Relaxed structures from a DFT study of cleavage through a sheet of interstitial H in the (0001) plane of SiC (P63mc); 4H polytype, 24.4 H per nm² or 2 per primitive cell of the plane, neutral cell, cut between atomic planes 1.89 Å apart, with Si outermost on one side and C on the other

They can include metastable forms, forms that only their symmetry keeps from distorting, and reference structures, such as a clean host or a free molecule. Many lattices were held, and may come from another functional. Learned potentials proposed many of the starting structures, and made any amorphous part.

A slab (8 C, 2 H and 8 Si atoms), relaxed in r2SCAN with the first 4 atoms held:
18
Lattice="3.0765 0 0 1.5382 2.6643 0 0 0 30.8" pbc="T T F"
C 1.538 2.664 13.798
Si 1.538 0.888 14.429
C 1.538 0.888 16.323
Si 1.538 2.664 16.947
H 1.538 0.888 5.185
C 1.538 0.888 6.286
Si 1.538 2.664 6.873
C 1.538 2.664 8.76
Si 3.077 1.776 9.392
C 3.077 1.776 11.286
Si 1.538 2.664 11.911
C 1.538 2.664 18.835
Si 3.077 1.776 19.466
C 3.077 1.776 21.36
Si 1.538 2.664 21.985
C 1.538 2.664 23.873
Si 1.538 0.888 24.487
H 1.538 0.888 25.978

A periodic cell of the crystal with a sheet of the guest (8 C, 2 H and 8 Si atoms), relaxed in r2SCAN with its height free:
18
Lattice="3.0765 0 0 1.5382 2.6643 0 0 0 23.1275" pbc="T T T"
H 1.691 0.911 1.266
C 1.691 0.911 2.368
Si 0.152 0.023 2.948
C 0.152 0.023 4.841
Si 3.229 1.799 5.468
C 3.229 1.799 7.366
Si 0.152 0.023 7.985
C 0.152 0.023 9.878
Si 1.691 0.911 10.503
C 1.691 0.911 12.402
Si 0.152 0.023 13.02
C 0.152 0.023 14.913
Si 3.229 1.799 15.539
C 3.229 1.799 17.438
Si 0.152 0.023 18.057
C 0.152 0.023 19.952
Si 1.691 0.911 20.56
H 1.691 0.911 22.054

A periodic cell of the crystal with a sheet of the guest (8 C, 2 H and 8 Si atoms), relaxed in r2SCAN with its height free:
18
Lattice="3.0765 0 0 1.5382 2.6643 0 0 0 22.8101" pbc="T T T"
H 3.125 1.71 1.34
C 3.125 1.71 2.44
Si 1.587 2.598 3.025
C 1.587 2.598 4.925
Si 3.125 1.71 5.551
C 3.125 1.71 7.45
Si 1.587 2.598 8.068
C 1.587 2.598 9.963
Si 1.587 0.822 10.588
C 1.587 0.822 12.489
Si 1.587 2.598 13.106
C 1.587 2.598 15
Si 3.125 1.71 15.625
C 3.125 1.71 17.525
Si 1.587 2.598 18.142
C 1.587 2.598 20.037
Si 1.587 0.822 20.645
H 1.587 0.822 22.14

A periodic cell of the crystal with a sheet of the guest (8 C, 2 H and 8 Si atoms), relaxed in r2SCAN with its height free:
18
Lattice="3.0765 0 0 1.5382 2.6643 0 0 0 23.352" pbc="T T T"
H 1.603 0.935 1.393
C 1.601 0.934 2.495
Si 0.063 0.046 3.075
C 0.064 0.046 4.967
Si 3.14 1.822 5.594
C 3.141 1.823 7.493
Si 0.064 0.046 8.112
C 0.063 0.045 10.004
Si 1.6 0.933 10.63
C 1.601 0.934 12.529
Si 0.062 0.045 13.148
C 0.061 0.045 15.041
Si 3.137 1.821 15.667
C 3.136 1.82 17.566
Si 0.06 0.044 18.185
C 0.06 0.044 20.079
Si 1.598 0.932 20.687
H 1.597 0.932 22.18
